Relaxed structures: P21/m HfS3(001) on P3121 AlAsO4(10-12)

4 cells of HfS3(001) on 1 of AlAsO4(10-12), with [100] along [1-210]; the film is strained by −1.7% and −2.7% in the plane and +1.5% along its normal. The learned potential PET-MAD placed the film on the substrate, for up to three pairs of terminations. DFT then relaxed up to 6 Å on each side of the interface, with the rest of the substrate held and the rest of the film rigid, and the same atoms of each slab alone.

The interface (18 Al, 18 As, 24 Hf, 72 O and 72 S atoms), relaxed in r2SCAN+rVV10:
204
Lattice="4.9585 0 0 0 14.1191 0 0 0 60.48" pbc="T T F"
O 1.952 10.131 6.62
O 4.357 2.994 6.73
As 3.777 3.529 8.138
Al 1.204 10.624 8.075
O 1.302 12.415 8.177
O 2.121 3.3 8.409
O 4.474 10.21 8.368
O 4.05 5.206 8.462
As 0.341 13.622 8.859
O 1.412 0.66 9.51
O 4.495 2.81 9.528
O 2.016 9.915 9.509
Al 1.228 2.438 9.602
As 3.634 9.521 9.627
Al 3.548 6.181 9.742
O 3.898 7.851 9.659
O 4.324 12.903 10.059
O 1.872 5.862 10.181
O 4.163 10.066 11.132
O 1.779 2.931 11.208
O 4.462 5.811 11.541
As 1.164 6.375 11.595
Al 3.608 13.386 11.586
O 3.748 1.005 11.677
O 1.234 8.024 11.696
O 1.964 12.819 11.769
As 2.744 2.165 12.332
Al 0.2 9.298 12.328
O 1.958 5.67 12.889
O 4.48 12.693 12.941
O 3.716 3.352 13.035
O 1.241 10.488 13.035
Al 3.6 5.103 13.059
As 1.114 12.169 13.068
O 1.759 1.397 13.454
O 4.201 8.425 13.513
O 1.722 12.683 14.548
O 4.238 5.591 14.607
Al 1.12 1.886 15.003
O 1.236 3.636 15.026
As 3.593 8.939 14.994
O 3.72 10.62 15.027
O 2.001 8.415 15.121
O 4.437 1.319 15.173
As 0.252 4.8 15.735
Al 2.718 11.86 15.735
O 2.001 1.185 16.349
O 4.437 8.282 16.297
O 1.236 5.964 16.443
O 3.72 13.1 16.443
As 3.593 0.662 16.476
Al 1.12 7.715 16.467
O 4.238 4.009 16.863
O 1.722 11.037 16.922
O 4.201 1.176 17.957
O 1.759 8.204 18.016
Al 3.6 4.498 18.411
O 3.716 6.249 18.435
As 1.114 11.551 18.402
O 1.241 13.232 18.435
O 4.48 11.027 18.529
O 1.958 3.931 18.581
Al 0.239 0.353 19.143
As 2.731 7.412 19.143
O 1.958 10.894 19.705
O 4.48 3.798 19.757
O 1.241 1.593 19.851
As 1.114 3.274 19.885
O 3.716 8.576 19.852
Al 3.6 10.327 19.875
O 1.759 6.621 20.271
O 4.201 13.649 20.33
O 1.722 3.788 21.365
O 4.238 10.816 21.424
As 3.593 0.044 21.81
O 3.72 1.725 21.844
Al 1.12 7.11 21.82
O 1.236 8.861 21.843
O 4.408 6.511 21.924
O 2.001 13.639 21.938
Al 2.684 2.904 22.532
As 0.269 10.062 22.553
O 4.474 13.56 23.092
O 3.716 4.169 23.186
As 3.643 5.82 23.24
O 1.249 11.225 23.218
O 1.965 6.35 23.327
Al 1.156 12.987 23.37
O 4.235 9.24 23.611
O 1.692 2.17 23.753
O 4.356 6.328 24.652
O 1.836 13.484 24.866
O 1.931 9.077 25.04
Al 1.069 6.016 25.107
Al 3.55 9.776 25.157
As 1.183 2.679 25.261
O 1.419 4.349 25.292
O 3.606 11.485 25.34
O 4.528 2.291 25.43
As 2.499 12.539 26.215
O 4.472 8.866 26.346
O 2.038 2.032 26.538
O 1.421 6.936 26.494
As 1.176 8.659 26.513
Al 3.649 1.311 26.606
O 3.702 13.744 26.733
O 1.843 9.417 27.784
O 4.321 1.925 28.183
S 4.489 1.095 29.487
S 1.546 0.603 29.719
S 1.853 4.179 29.734
S 4.92 7.774 29.725
S 4.936 11.358 29.719
S 4.741 4.34 29.861
S 2.034 7.679 29.93
S 2.036 11.268 29.907
Hf 0.827 2.495 31.34
Hf 0.928 9.473 31.336
Hf 0.902 5.996 31.398
Hf 0.93 12.887 31.483
S 3.339 2.445 32.298
S 3.38 5.986 32.335
S 3.401 9.526 32.314
S 3.402 13.082 32.264
S 0.888 0.688 33.234
S 0.901 4.211 33.262
S 0.9 7.767 33.272
S 0.911 11.21 33.308
Hf 3.382 0.691 34.194
Hf 3.382 4.221 34.194
Hf 3.382 7.751 34.194
Hf 3.382 11.281 34.194
S 4.415 2.442 35.768
S 2.34 2.477 35.763
S 2.34 6.006 35.763
S 4.415 5.972 35.768
S 2.34 9.536 35.763
S 4.415 9.502 35.768
S 4.415 13.032 35.768
S 2.34 13.066 35.763
S 0.782 0.678 38.861
S 3.668 0.699 38.873
S 0.782 4.208 38.861
S 3.668 4.229 38.873
S 0.782 7.737 38.861
S 3.668 7.759 38.873
S 0.782 11.267 38.861
S 3.668 11.289 38.873
Hf 4.71 2.454 40.439
Hf 4.71 5.984 40.439
Hf 4.71 9.514 40.439
Hf 4.71 13.043 40.439
S 2.233 2.456 41.371
S 2.233 5.986 41.371
S 2.233 9.515 41.371
S 2.233 13.045 41.371
S 4.712 0.689 42.313
S 4.712 4.219 42.313
S 4.712 7.749 42.313
S 4.712 11.279 42.313
Hf 2.235 0.691 43.247
Hf 2.235 4.221 43.247
Hf 2.235 7.751 43.247
Hf 2.235 11.281 43.247
S 3.268 2.442 44.821
S 1.193 2.477 44.816
S 1.193 6.006 44.816
S 3.268 5.972 44.821
S 1.193 9.536 44.816
S 3.268 9.502 44.821
S 3.268 13.032 44.821
S 1.193 13.066 44.816
S 2.521 0.699 47.926
S 4.594 0.678 47.914
S 2.521 4.229 47.926
S 4.594 4.208 47.914
S 4.594 7.737 47.914
S 2.521 7.759 47.926
S 2.521 11.289 47.926
S 4.594 11.267 47.914
Hf 3.563 2.454 49.492
Hf 3.563 5.984 49.492
Hf 3.563 9.514 49.492
Hf 3.563 13.043 49.492
S 1.085 2.453 50.418
S 1.085 5.983 50.418
S 1.085 9.512 50.418
S 1.085 13.042 50.418
S 3.565 0.688 51.356
S 3.565 4.218 51.356
S 3.565 7.748 51.356
S 3.565 11.277 51.356
Hf 1.086 0.69 52.287
Hf 1.086 4.219 52.287
Hf 1.086 7.749 52.287
Hf 1.086 11.279 52.287
S 2.116 2.445 53.863
S 0.041 2.463 53.85
S 0.041 5.993 53.85
S 2.116 5.974 53.863
S 0.041 9.523 53.85
S 2.116 9.504 53.863
S 2.116 13.034 53.863
S 0.041 13.052 53.85

The strained slab of P21/m HfS3(001) alone (24 Hf and 72 S atoms), relaxed in r2SCAN+rVV10:
96
Lattice="4.9585 0 0 0 14.1191 0 0 0 38.4" pbc="T T F"
S 1.952 0.704 7.162
S 4.828 0.71 7.167
S 1.951 4.234 7.16
S 4.826 4.24 7.169
S 1.951 7.764 7.16
S 4.827 7.769 7.168
S 1.951 11.294 7.16
S 4.826 11.299 7.168
Hf 0.913 2.472 8.735
Hf 0.913 6.002 8.735
Hf 0.913 9.531 8.735
Hf 0.913 13.061 8.735
S 3.393 2.472 9.675
S 3.393 6.002 9.675
S 3.392 9.531 9.675
S 3.393 13.061 9.675
S 0.913 0.707 10.614
S 0.913 4.237 10.614
S 0.913 7.767 10.614
S 0.913 11.296 10.614
Hf 3.393 0.706 11.553
Hf 3.393 4.236 11.553
Hf 3.393 7.766 11.553
Hf 3.393 11.295 11.553
S 2.351 2.491 13.121
S 4.426 2.457 13.127
S 2.351 6.021 13.121
S 4.426 5.987 13.127
S 4.426 9.517 13.127
S 2.351 9.551 13.121
S 4.426 13.046 13.127
S 2.351 13.081 13.121
S 0.793 0.693 16.219
S 3.679 0.714 16.231
S 0.793 4.222 16.219
S 3.679 4.244 16.231
S 0.793 7.752 16.219
S 3.679 7.774 16.231
S 0.793 11.282 16.219
S 3.679 11.303 16.231
Hf 4.721 2.469 17.797
Hf 4.721 5.999 17.797
Hf 4.721 9.528 17.797
Hf 4.721 13.058 17.797
S 2.244 2.471 18.73
S 2.244 6 18.73
S 2.244 9.53 18.73
S 2.244 13.06 18.73
S 4.723 0.704 19.671
S 4.723 4.234 19.671
S 4.723 7.764 19.671
S 4.723 11.293 19.671
Hf 2.246 0.706 20.606
Hf 2.246 4.236 20.606
Hf 2.246 7.766 20.606
Hf 2.246 11.295 20.606
S 1.204 2.491 22.174
S 3.279 2.457 22.179
S 1.204 6.021 22.174
S 3.279 5.987 22.179
S 3.279 9.517 22.179
S 1.204 9.551 22.174
S 3.279 13.046 22.179
S 1.204 13.081 22.174
S 2.532 0.714 25.284
S 4.605 0.693 25.272
S 2.532 4.244 25.284
S 4.605 4.222 25.272
S 2.532 7.774 25.284
S 4.605 7.752 25.272
S 2.532 11.303 25.284
S 4.605 11.282 25.272
Hf 3.575 2.469 26.85
Hf 3.575 5.999 26.85
Hf 3.575 9.528 26.85
Hf 3.575 13.058 26.85
S 1.096 2.468 27.776
S 1.096 5.997 27.776
S 1.096 9.527 27.776
S 1.096 13.057 27.776
S 3.576 0.703 28.715
S 3.576 4.233 28.715
S 3.576 7.762 28.715
S 3.576 11.292 28.715
Hf 1.097 0.704 29.645
Hf 1.097 4.234 29.645
Hf 1.097 7.764 29.645
Hf 1.097 11.294 29.645
S 0.052 2.478 31.209
S 2.127 2.459 31.221
S 0.052 6.008 31.209
S 2.127 5.989 31.221
S 0.052 9.537 31.209
S 2.127 9.519 31.221
S 2.127 13.049 31.221
S 0.052 13.067 31.209
